Relaxed structures: F-43m SiC(110) on F-43m GaP(110)

3 cells of SiC(110) on 2 of GaP(110), with [1-1-2] along [001]; the film is strained by +2.0% and +2.0% in the plane and −0.5% along its normal. The learned potential PET-MAD placed the film on the substrate, for up to three pairs of terminations. DFT then relaxed up to 6 Å on each side of the interface, with the rest of the substrate held and the rest of the film rigid, and the same atoms of each slab alone.

The strained slab of F-43m SiC(110) alone (36 C and 36 Si atoms), relaxed in r2SCAN+rVV10:
72
Lattice="0 5.4344 0 -7.6854 0 0 0 0 30.24" pbc="T T F"
C -7.287 0.195 6.744
C -2.163 2.006 6.745
C -4.725 3.817 6.745
Si -0.402 1.779 6.95
Si -2.964 3.59 6.95
Si -5.526 5.402 6.95
Si -2.842 1.045 8.174
C -4.741 1.077 8.207
C -7.303 2.889 8.207
Si -5.404 2.856 8.174
C -2.18 4.7 8.207
Si -0.281 4.668 8.174
C -7.329 0.135 9.761
Si -5.412 0.129 9.772
C -2.205 1.946 9.761
Si -0.288 1.941 9.772
C -4.767 3.757 9.761
Si -2.85 3.752 9.772
Si -2.842 1.044 11.288
C -4.759 1.051 11.291
C -7.321 2.863 11.291
Si -5.404 2.855 11.288
C -2.197 4.674 11.291
Si -0.281 4.667 11.288
C -7.322 0.142 12.823
Si -5.406 0.135 12.824
Si -0.283 1.947 12.824
C -2.199 1.953 12.823
C -4.761 3.765 12.823
Si -2.845 3.758 12.824
C -4.761 1.048 14.354
Si -2.845 1.041 14.355
C -7.322 2.859 14.354
Si -5.406 2.852 14.355
C -2.199 4.671 14.354
Si -0.283 4.664 14.355
C -7.322 0.142 15.885
Si -5.406 0.135 15.886
Si -0.283 1.947 15.886
C -2.199 1.953 15.885
C -4.761 3.765 15.885
Si -2.845 3.758 15.886
C -4.761 1.048 17.416
Si -2.845 1.041 17.416
C -7.322 2.859 17.416
Si -5.406 2.852 17.416
C -2.199 4.671 17.416
Si -0.283 4.664 17.416
C -7.321 0.146 18.944
Si -5.406 0.138 18.946
Si -0.282 1.95 18.946
C -2.197 1.958 18.944
C -4.759 3.77 18.944
Si -2.844 3.761 18.946
C -4.765 1.046 20.477
Si -2.848 1.039 20.453
C -7.326 2.857 20.477
Si -5.409 2.851 20.453
C -2.203 4.669 20.477
Si -0.286 4.662 20.453
C -7.304 0.169 22.025
C -2.181 1.98 22.025
C -4.742 3.792 22.025
Si -5.407 0.136 22.053
Si -0.283 1.947 22.053
Si -2.845 3.759 22.053
Si -2.976 0.857 23.265
Si -5.538 2.668 23.265
Si -0.414 4.48 23.265
C -4.722 1.101 23.481
C -7.284 2.913 23.481
C -2.161 4.724 23.481
